Relaxed structures: C2/c LaNbO4(110) on Fd-3m Si(111)

2 cells of LaNbO4(110) on 5 of Si(111), with [1-10] along [1-21]; the film is strained by −0.4% and −3.1% in the plane and +1.8% along its normal. The learned potential PET-MAD placed the film on the substrate, for up to three pairs of terminations. DFT then relaxed up to 6 Å on each side of the interface, with the rest of the substrate held and the rest of the film rigid, and the same atoms of each slab alone.

The interface (5 H, 16 La, 16 Nb, 64 O and 80 Si atoms), relaxed in r2SCAN+rVV10:
181
Lattice="0 6.6516 0 -9.6007 -3.3258 0 0 0 60.48" pbc="T T F"
H -9.589 -3.32 7.412
H -7.669 0.006 7.412
H -3.829 0.006 7.412
H -5.749 3.332 7.412
H -1.909 3.332 7.412
Si -9.592 -3.322 8.905
Si -7.672 0.004 8.905
Si -3.832 0.004 8.905
Si -5.752 3.33 8.905
Si -1.911 3.33 8.905
Si -7.673 -2.215 9.662
Si -9.593 1.111 9.662
Si -5.753 1.111 9.662
Si -1.913 1.111 9.662
Si -3.833 4.437 9.662
Si -7.671 -2.214 12.011
Si -9.591 1.112 12.011
Si -5.751 1.112 12.011
Si -1.911 1.112 12.011
Si -3.831 4.438 12.011
Si -9.591 -1.106 12.79
Si -5.751 -1.106 12.79
Si -7.671 2.22 12.79
Si -3.831 2.22 12.79
Si -1.911 5.546 12.79
Si -5.76 -1.109 15.137
Si -7.681 2.217 15.137
Si -3.84 2.217 15.137
Si 0 2.217 15.137
Si -1.92 5.543 15.137
Si -7.681 0 15.921
Si -3.84 0 15.921
Si 0 0 15.921
Si -5.76 3.326 15.921
Si -1.92 3.326 15.921
Si -7.681 0 18.272
Si -3.84 0 18.272
Si 0 0 18.272
Si -5.76 3.326 18.272
Si -1.92 3.326 18.272
Si -7.681 -2.217 19.056
Si -5.76 1.109 19.056
Si -1.92 1.109 19.056
Si -3.84 4.434 19.056
Si 0 4.434 19.056
Si -7.681 -2.217 21.408
Si -5.76 1.109 21.408
Si -1.92 1.109 21.408
Si -3.84 4.434 21.408
Si 0 4.434 21.408
Si -5.76 -1.109 22.192
Si -7.681 2.217 22.192
Si -3.84 2.217 22.192
Si 0 2.217 22.192
Si -1.92 5.543 22.192
Si -5.76 -1.109 24.544
Si -7.681 2.217 24.544
Si -3.84 2.217 24.544
Si 0 2.217 24.544
Si -1.92 5.543 24.544
Si -7.681 0 25.327
Si -3.84 0 25.327
Si 0 0 25.327
Si -5.76 3.326 25.327
Si -1.92 3.326 25.327
Si -7.683 -0.006 27.686
Si -3.846 0.012 27.668
Si -9.567 3.336 27.692
Si -5.778 3.314 27.704
Si -1.916 3.336 27.68
Si -1.907 1.1 28.413
Si -3.845 4.449 28.405
Si -7.664 -2.2 28.541
Si -9.595 1.126 28.464
Si -5.774 1.086 28.492
Si -3.815 4.415 30.747
Si -9.591 1.024 30.849
Si -1.877 1.161 30.754
Si -7.712 -2.16 30.939
Si -5.728 1.027 30.879
Si -7.668 2.208 31.326
Si -1.891 5.573 31.3
Si -3.838 2.224 31.417
Si -5.657 -1.217 31.75
Si -0.062 2.21 31.799
O -5.5 -1.275 33.423
O -0.754 0.202 34.032
La -7.79 0.096 34.121
La -2.686 1.651 34.174
O -7.51 2.401 34.587
O -2.694 4.066 34.705
O -4.879 2.709 34.761
O -0.074 4.351 35.014
Nb -4.355 4.797 35.027
Nb -9.118 3.174 35.3
O -3.685 -0.14 35.381
O -8.41 -1.714 35.503
O -6.506 0.389 36.052
O -1.711 2.063 36.226
Nb -5.956 2.176 36.263
Nb -1.158 3.836 36.496
O -5.282 4.455 36.635
O -0.508 6.083 36.914
O -7.403 2.938 37.253
O -2.601 4.602 37.443
O -4.62 1.866 37.534
La -7.409 -1.272 37.701
O -9.399 0.151 37.705
La -2.655 0.359 37.737
O -6.873 0.606 39.141
La -8.883 2.068 39.079
O -2.073 2.269 39.141
La -4.108 3.695 39.071
O -8.819 -2.146 39.588
O -4.019 -0.483 39.588
O -6.192 -1.935 39.919
O -1.392 -0.273 39.919
Nb -5.557 0.307 40.411
Nb -0.757 1.97 40.411
O -4.946 2.033 40.667
O -0.146 3.696 40.667
O -7.824 2.482 41.214
O -3.024 4.145 41.214
Nb -7.201 -2.448 41.47
Nb -2.4 -0.785 41.47
O -6.568 -0.205 41.962
O -1.767 1.458 41.962
O -8.742 -1.656 42.288
O -3.942 0.007 42.288
O -5.882 3.907 42.737
O -1.081 5.569 42.737
La -8.656 0.807 42.809
La -3.856 2.47 42.809
La -5.319 -0.849 44.152
La -0.519 0.813 44.152
O -8.088 2.704 44.222
O -3.288 4.367 44.222
O -5.233 1.615 44.668
O -0.433 3.278 44.668
O -7.407 0.162 45
O -2.607 1.825 45
Nb -6.772 2.405 45.491
Nb -1.972 4.068 45.491
O -6.161 4.131 45.747
O -1.361 5.794 45.747
O -9.039 -2.071 46.294
O -4.239 -0.408 46.294
Nb -8.416 -0.35 46.551
Nb -3.615 1.313 46.551
O -7.783 1.892 47.042
O -2.982 3.555 47.042
O -5.157 2.105 47.369
O -0.356 3.768 47.369
O -7.097 -0.647 47.817
O -2.296 1.016 47.817
La -5.07 4.568 47.889
La -0.27 6.231 47.889
La -6.547 1.259 49.22
La -1.747 2.922 49.22
O -9.327 -1.877 49.319
O -4.526 -0.214 49.319
O -6.53 3.688 49.647
O -1.73 5.351 49.647
O -8.646 2.222 50.191
O -3.846 3.885 50.191
Nb -8.022 -2.24 50.588
Nb -3.222 -0.577 50.588
O -7.42 -0.451 50.808
O -2.62 1.212 50.808
O -5.626 1.704 51.44
O -0.826 3.367 51.44
Nb -4.868 3.432 51.777
Nb -0.068 5.095 51.777
O -9.138 -2.687 52.074
O -4.338 -1.024 52.074
O -6.477 4.239 52.4
O -1.677 5.902 52.4
La -6.391 -0.047 52.737
La -1.591 1.616 52.737
O -8.504 1.201 53.066
O -3.704 2.864 53.066

The strained slab of C2/c LaNbO4(110) alone (16 La, 16 Nb and 64 O atoms), relaxed in r2SCAN+rVV10:
96
Lattice="0 6.6516 0 -9.6007 -3.3258 0 0 0 33.6" pbc="T T F"
O -5.429 -1.243 7.191
O -0.629 0.419 7.191
La -7.535 0.027 7.541
La -2.734 1.69 7.541
O -7.45 2.388 7.894
O -2.65 4.052 7.894
O -4.815 2.682 8.187
O -0.014 4.345 8.187
Nb -9.08 3.187 8.498
Nb -4.28 4.85 8.498
O -8.331 -1.728 8.82
O -3.53 -0.065 8.821
O -6.489 0.427 9.48
O -1.688 2.09 9.48
Nb -5.922 2.233 9.685
Nb -1.122 3.896 9.685
O -5.308 4.409 10.085
O -0.508 6.072 10.085
O -7.427 2.943 10.617
O -2.626 4.606 10.617
O -9.405 0.193 10.943
O -4.605 1.856 10.943
La -7.403 -1.277 11.056
La -2.602 0.386 11.056
La -8.869 2.066 12.386
La -4.069 3.729 12.386
O -6.85 0.624 12.463
O -2.05 2.287 12.463
O -8.796 -2.128 12.91
O -3.996 -0.465 12.91
O -6.169 -1.918 13.241
O -1.369 -0.255 13.241
Nb -5.534 0.325 13.732
Nb -0.734 1.988 13.732
O -4.923 2.051 13.989
O -0.123 3.714 13.989
O -7.801 2.5 14.535
O -3.001 4.163 14.535
Nb -7.178 -2.43 14.792
Nb -2.377 -0.767 14.792
O -6.545 -0.187 15.283
O -1.744 1.475 15.283
O -8.719 -1.638 15.61
O -3.919 0.025 15.61
La -8.633 0.825 16.13
La -3.833 2.488 16.13
O -5.859 3.925 16.058
O -1.058 5.587 16.058
La -5.296 -0.832 17.473
La -0.496 0.831 17.473
O -8.065 2.722 17.543
O -3.265 4.385 17.543
O -5.21 1.633 17.99
O -0.41 3.296 17.99
O -7.384 0.18 18.322
O -2.584 1.843 18.322
Nb -6.749 2.423 18.813
Nb -1.949 4.086 18.813
O -6.138 4.149 19.069
O -1.337 5.812 19.069
O -9.016 -2.053 19.616
O -4.216 -0.39 19.616
Nb -8.393 -0.332 19.872
Nb -3.592 1.331 19.872
O -7.76 1.91 20.364
O -2.959 3.573 20.364
O -5.134 2.123 20.69
O -0.333 3.786 20.69
O -7.074 -0.629 21.139
O -2.273 1.034 21.139
La -5.047 4.586 21.211
La -0.247 6.249 21.211
La -6.524 1.277 22.541
La -1.724 2.94 22.541
O -9.304 -1.859 22.64
O -4.503 -0.196 22.64
O -6.507 3.706 22.969
O -1.707 5.369 22.969
O -8.623 2.24 23.512
O -3.823 3.903 23.512
Nb -7.999 -2.222 23.91
Nb -3.199 -0.559 23.91
O -7.397 -0.433 24.129
O -2.597 1.23 24.129
O -5.603 1.722 24.762
O -0.803 3.385 24.762
Nb -4.845 3.45 25.099
Nb -0.045 5.113 25.099
O -9.115 -2.669 25.396
O -4.315 -1.006 25.396
O -6.454 4.257 25.722
O -1.654 5.92 25.722
La -6.368 -0.029 26.058
La -1.568 1.634 26.058
O -8.481 1.219 26.387
O -3.681 2.882 26.387
